Relaxed crystal structures

InAlN2 (Pna21), relaxed in r2SCAN+rVV10:
{"group": "Pna2_1", "cell": {"a": 5.702, "b": 6.633, "c": 5.349}, "sites": [["In", "4a", 0.0907, 0.6235, 0], ["Al", "4a", 0.0761, 0.1256, 0.0027], ["N", "4a", 0.0595, 0.1033, 0.3544], ["N", "4a", 0.1041, 0.647, 0.4059]]}

InAlN2 (P3m1), relaxed in r2SCAN+rVV10:
{"group": "P3m1", "cell": {"a": 3.3, "c": 5.447}, "sites": [["In", "1b", "1/3", "2/3", 0], ["Al", "1c", "2/3", "1/3", 0.5], ["N", "1b", "1/3", "2/3", 0.3997], ["N", "1c", "2/3", "1/3", 0.841]]}

CdAl2SnN4 (Pc), relaxed in r2SCAN+rVV10:
{"group": "Pn", "cell": {"a": 6.614, "b": 5.695, "c": 5.357, "beta": 89.83}, "sites": [["Cd", "2a", 0.6235, 0.8415, 0], ["Sn", "2a", 0.3762, 0.6595, 0.5016], ["Al", "2a", 0.1248, 0.8226, 0.0016], ["Al", "2a", 0.8738, 0.6692, 0.5024], ["N", "2a", 0.6389, 0.8525, 0.4245], ["N", "2a", 0.3451, 0.6436, 0.8867], ["N", "2a", 0.1106, 0.7896, 0.3521], ["N", "2a", 0.9042, 0.6717, 0.8524]]}

Zn3Al2Sn3N8 (Pc), relaxed in r2SCAN+rVV10:
{"group": "Pn", "cell": {"a": 6.559, "b": 11.462, "c": 5.336, "beta": 89.99}, "sites": [["Al", "2a", 0, 0.0784, 0.5], ["Al", "2a", 0.5019, 0.0788, 0.5005], ["Zn", "2a", 0.2511, 0.1545, 0.0027], ["Sn", "2a", 0.752, 0.1591, 0.001], ["Sn", "2a", 0.248, 0.3228, 0.507], ["Zn", "2a", 0.7505, 0.3255, 0.5044], ["Zn", "2a", 0.0001, 0.4153, 0.0057], ["Sn", "2a", 0.5011, 0.4179, 0.007], ["N", "2a", 0.0009, 0.0722, 0.8574], ["N", "2a", 0.5019, 0.0721, 0.8575], ["N", "2a", 0.2504, 0.151, 0.3936], ["N", "2a", 0.7512, 0.152, 0.3928], ["N", "2a", 0.2488, 0.3263, 0.893], ["N", "2a", 0.7529, 0.3287, 0.8831], ["N", "2a", -0.0023, 0.4129, 0.3836], ["N", "2a", 0.5008, 0.4146, 0.3923]]}

ZnInAlSnN4 (Pc), relaxed in r2SCAN+rVV10:
{"group": "Pn", "cell": {"a": 6.673, "b": 5.765, "c": 5.406, "beta": 89.92}, "sites": [["In", "2a", 0.625, 0.8429, 0], ["Sn", "2a", 0.3769, 0.6629, 0.5015], ["Al", "2a", 0.1255, 0.827, 0.0024], ["Zn", "2a", 0.8744, 0.6694, 0.5013], ["N", "2a", 0.6251, 0.8578, 0.4013], ["N", "2a", 0.1253, 0.8125, 0.3506], ["N", "2a", 0.3545, 0.671, 0.8838], ["N", "2a", 0.8966, 0.6736, 0.8802]]}

Zn2InGaAl2Sn2N8 (Pc), relaxed in r2SCAN+rVV10:
{"group": "Pn", "cell": {"a": 6.566, "b": 11.439, "c": 5.334, "beta": 89.99}, "sites": [["Al", "2a", 0, 0.0782, 0.5], ["Al", "2a", 0.5019, 0.0794, 0.4999], ["Zn", "2a", 0.2488, 0.1548, 0.0023], ["Sn", "2a", 0.7535, 0.1591, 0.0007], ["Sn", "2a", 0.2462, 0.3236, 0.5068], ["Zn", "2a", 0.7473, 0.3264, 0.5045], ["Ga", "2a", -0.0035, 0.4125, 0.0075], ["In", "2a", 0.4975, 0.42, 0.0054], ["N", "2a", 0.0007, 0.071, 0.8568], ["N", "2a", 0.5016, 0.0736, 0.8577], ["N", "2a", 0.2516, 0.1514, 0.3935], ["N", "2a", 0.7505, 0.1522, 0.3927], ["N", "2a", 0.2323, 0.3269, 0.8926], ["N", "2a", 0.7617, 0.3291, 0.8834], ["N", "2a", -0.0051, 0.4061, 0.3679], ["N", "2a", 0.4974, 0.4225, 0.4082]]}

Zn2InGaAl2Sn2N8 (Pc), relaxed in r2SCAN+rVV10:
{"group": "Pc", "cell": {"a": 8.466, "b": 5.7, "c": 8.471, "beta": 101.73}, "sites": [["In", "2a", 0.6875, 0.8396, 0.3125], ["Ga", "2a", 0.1885, 0.8421, 0.815], ["Sn", "2a", 0.0676, 0.6649, 0.442], ["Sn", "2a", 0.5579, 0.6641, 0.9371], ["Al", "2a", 0.9441, 0.8336, 0.064], ["Al", "2a", 0.4326, 0.8312, 0.5653], ["Zn", "2a", 0.8186, 0.6708, 0.6906], ["Zn", "2a", 0.3083, 0.6727, 0.1872], ["N", "2a", 0.8872, 0.8541, 0.5114], ["N", "2a", 0.373, 0.8562, 1.0014], ["N", "2a", 0.1167, 0.8414, 0.2453], ["N", "2a", 0.613, 0.8146, 0.7354], ["N", "2a", 0.2602, 0.6807, 0.6366], ["N", "2a", 0.7669, 0.6703, 0.1156], ["N", "2a", 0.0096, 0.6814, 0.8875], ["N", "2a", 0.4867, 0.6749, 0.3883]]}
